Relaxed structures: P-62m Pd2Si(0001) on Fm-3m Cu(111)

1 cell of Pd2Si(0001) on 7 of Cu(111), with [11-20] along [2-31]; the film is strained by +3.3% and +3.3% in the plane and −6.3% along its normal. The learned potential PET-MAD placed the film on the substrate, for up to three pairs of terminations. DFT then relaxed up to 6 Å on each side of the interface, with the rest of the substrate held and the rest of the film rigid, and the same atoms of each slab alone.

The interface (42 Cu, 24 Pd and 12 Si atoms), relaxed in r2SCAN+rVV10:
78
Lattice="-1.262 6.5574 0 -5.0479 -4.3716 0 0 0 38.4" pbc="T T F"
Cu -5.047 -1.462 7.41
Cu -2.523 -1.462 7.41
Cu -3.785 0.724 7.41
Cu -1.261 0.724 7.41
Cu -5.047 2.91 7.41
Cu -2.523 2.91 7.41
Cu -1.261 5.095 7.41
Cu -5.048 -2.92 9.438
Cu -3.786 -0.734 9.438
Cu -1.262 -0.734 9.438
Cu -5.048 1.452 9.438
Cu -2.524 1.452 9.438
Cu -3.786 3.638 9.438
Cu -1.262 3.638 9.438
Cu -3.781 -2.184 11.47
Cu -5.043 0.002 11.47
Cu -2.519 0.002 11.47
Cu -6.305 2.188 11.47
Cu -3.781 2.188 11.47
Cu -1.257 2.188 11.47
Cu -2.519 4.374 11.47
Cu -5.062 -1.459 13.512
Cu -2.517 -1.462 13.512
Cu -3.784 0.745 13.514
Cu -1.271 0.724 13.526
Cu -5.053 2.927 13.529
Cu -2.523 2.918 13.526
Cu -1.252 5.102 13.527
Cu -3.786 -0.728 15.489
Cu -5.078 -2.923 15.579
Cu -1.242 -0.751 15.578
Cu -5.042 1.486 15.581
Cu -2.526 1.47 15.593
Cu -3.774 3.637 15.587
Cu -1.271 3.636 15.591
Cu -3.809 -2.141 17.513
Cu -4.996 0.003 17.52
Cu -2.548 -0.043 17.517
Cu -0.004 0.004 17.694
Cu -3.759 2.168 17.716
Cu -1.256 2.221 17.71
Cu -2.553 4.359 17.707
Si -3.789 -0.718 19.678
Pd -1.688 0.636 19.745
Pd -4.935 3.334 19.74
Pd -0.973 4.802 19.739
Si -2.53 2.924 19.834
Pd -5.488 -1.78 21.344
Pd -2.022 -1.661 21.347
Si -0.005 0.008 21.324
Pd -3.868 1.287 21.351
Si -3.794 -0.717 23.032
Pd -1.698 0.616 22.968
Si -2.535 2.922 22.997
Pd -4.952 3.359 22.971
Pd -0.951 4.8 22.97
Pd -1.976 -1.695 24.615
Si -0.009 0.01 24.615
Pd -3.859 1.341 24.615
Pd -0.499 2.569 24.615
Pd -3.694 -3.181 26.25
Si -3.794 -0.719 26.249
Si -2.532 2.926 26.248
Pd -0.928 4.798 26.25
Pd -1.713 0.599 26.25
Pd -1.971 -1.694 27.845
Pd -3.863 1.344 27.844
Pd -0.503 2.564 27.845
Si -0.009 0.01 27.88
Pd -3.655 -3.147 29.467
Pd -1.76 0.618 29.466
Pd -0.919 4.748 29.469
Si -3.794 -0.717 29.669
Si -2.533 2.927 29.671
Pd -1.889 -1.616 31.008
Pd -3.967 1.383 31.01
Pd -0.48 2.453 31.01
Si -0.007 0.011 31.079

The strained slab of P-62m Pd2Si(0001) alone (24 Pd and 12 Si atoms), relaxed in r2SCAN+rVV10:
36
Lattice="-1.262 6.5574 0 -5.0479 -4.3716 0 0 0 25.6" pbc="T T F"
Pd -3.615 -3.094 7.116
Pd -1.839 0.651 7.121
Pd -0.92 4.691 7.116
Si -3.805 -0.707 7.455
Si -2.544 2.933 7.46
Si -0.019 0.02 8.562
Pd -1.95 -1.654 8.707
Pd -3.922 1.371 8.709
Pd -0.498 2.529 8.706
Pd -3.717 -3.179 10.335
Pd -1.708 0.606 10.328
Pd -0.947 4.82 10.334
Si -3.805 -0.703 10.439
Si -2.547 2.93 10.441
Pd -1.988 -1.685 11.996
Si -0.02 0.02 11.996
Pd -3.87 1.351 11.996
Pd -0.51 2.578 11.997
Pd -3.705 -3.172 13.632
Si -3.805 -0.709 13.631
Pd -1.725 0.609 13.632
Si -2.543 2.936 13.629
Pd -0.939 4.808 13.631
Pd -1.982 -1.684 15.226
Pd -3.874 1.354 15.226
Pd -0.514 2.574 15.226
Si -0.02 0.02 15.261
Pd -3.666 -3.137 16.849
Pd -1.771 0.627 16.848
Pd -0.93 4.758 16.851
Si -3.805 -0.708 17.051
Si -2.544 2.937 17.053
Pd -1.901 -1.607 18.39
Pd -3.978 1.392 18.391
Pd -0.491 2.463 18.391
Si -0.019 0.021 18.461

The interface (42 Cu, 24 Pd and 12 Si atoms), relaxed in r2SCAN+rVV10:
78
Lattice="-1.262 6.5574 0 -5.0479 -4.3716 0 0 0 38.4" pbc="T T F"
Cu -5.047 -1.462 7.428
Cu -2.523 -1.462 7.428
Cu -3.785 0.724 7.428
Cu -1.261 0.724 7.428
Cu -5.047 2.91 7.428
Cu -2.523 2.91 7.428
Cu -1.261 5.095 7.428
Cu -5.048 -2.92 9.455
Cu -3.786 -0.734 9.455
Cu -1.262 -0.734 9.455
Cu -5.048 1.452 9.455
Cu -2.524 1.452 9.455
Cu -3.786 3.638 9.455
Cu -1.262 3.638 9.455
Cu -3.781 -2.184 11.488
Cu -5.043 0.002 11.488
Cu -2.519 0.002 11.488
Cu -6.305 2.188 11.488
Cu -3.781 2.188 11.488
Cu -1.257 2.188 11.488
Cu -2.519 4.374 11.488
Cu -2.522 -1.467 13.549
Cu -3.774 0.719 13.539
Cu -1.255 0.741 13.539
Cu -2.534 2.912 13.54
Cu -1.258 5.099 13.512
Cu -5.036 -1.453 13.55
Cu -5.053 2.919 13.553
Cu -1.245 -0.725 15.544
Cu -5.035 1.435 15.549
Cu -1.268 3.64 15.547
Cu -5.04 -2.886 15.637
Cu -3.75 -0.752 15.63
Cu -2.516 1.452 15.594
Cu -3.807 3.62 15.64
Cu -5.062 -0.041 17.57
Cu -2.445 0.006 17.642
Cu -6.259 2.17 17.566
Cu -2.515 4.406 17.568
Cu -3.795 2.113 17.66
Cu -1.299 2.226 17.657
Cu -3.767 -2.191 17.872
Si -1.234 5.108 19.538
Pd -3.813 -0.108 19.765
Pd -0.449 1.114 19.772
Pd -3.198 3.389 19.774
Si -3.748 -2.177 21.22
Pd -1.635 -0.872 21.29
Si -2.486 1.462 21.263
Pd -4.943 1.887 21.305
Pd -0.894 3.38 21.298
Pd -3.803 -0.129 22.911
Pd -0.468 1.126 22.91
Pd -3.211 3.393 22.912
Si -1.235 5.109 22.939
Si -3.755 -2.176 24.552
Pd -1.674 -0.858 24.553
Si -2.492 1.468 24.55
Pd -4.917 1.918 24.552
Pd -0.889 3.34 24.552
Pd -3.82 -0.117 26.188
Pd -0.459 1.111 26.188
Pd -3.199 3.405 26.188
Si -1.232 5.11 26.188
Si -3.753 -2.175 27.755
Pd -1.661 -0.86 27.819
Si -2.494 1.47 27.752
Pd -4.926 1.911 27.821
Pd -0.89 3.352 27.82
Pd -3.861 -0.098 29.426
Pd -0.456 1.065 29.427
Pd -3.163 3.433 29.423
Si -1.23 5.109 29.591
Si -3.756 -2.177 30.74
Si -2.495 1.467 30.748
Pd -1.78 -0.824 31.041
Pd -4.833 1.992 31.04
Pd -0.87 3.228 31.043

The strained slab of P-62m Pd2Si(0001) alone (24 Pd and 12 Si atoms), relaxed in r2SCAN+rVV10:
36
Lattice="-1.262 6.5574 0 -5.0479 -4.3716 0 0 0 25.6" pbc="T T F"
Si -1.225 5.115 7.127
Pd -3.913 -0.073 7.192
Pd -0.435 1.008 7.19
Pd -3.111 3.481 7.191
Si -3.746 -2.172 8.523
Si -2.484 1.471 8.524
Pd -1.712 -0.837 8.731
Pd -4.87 1.953 8.732
Pd -0.87 3.296 8.731
Si -1.226 5.115 10.322
Pd -3.821 -0.106 10.385
Pd -0.449 1.103 10.388
Pd -3.18 3.412 10.387
Si -3.747 -2.172 11.969
Pd -1.667 -0.854 11.97
Si -2.485 1.472 11.967
Pd -4.909 1.922 11.97
Pd -0.881 3.344 11.97
Pd -3.812 -0.113 13.605
Pd -0.452 1.115 13.605
Pd -3.192 3.409 13.605
Si -1.224 5.114 13.605
Si -3.745 -2.171 15.172
Pd -1.654 -0.856 15.237
Si -2.486 1.474 15.169
Pd -4.919 1.915 15.238
Pd -0.883 3.356 15.237
Pd -3.853 -0.094 16.843
Pd -0.448 1.069 16.844
Pd -3.155 3.437 16.84
Si -1.223 5.113 17.009
Si -3.748 -2.173 18.157
Si -2.487 1.471 18.165
Pd -1.773 -0.82 18.458
Pd -4.825 1.996 18.457
Pd -0.862 3.232 18.46
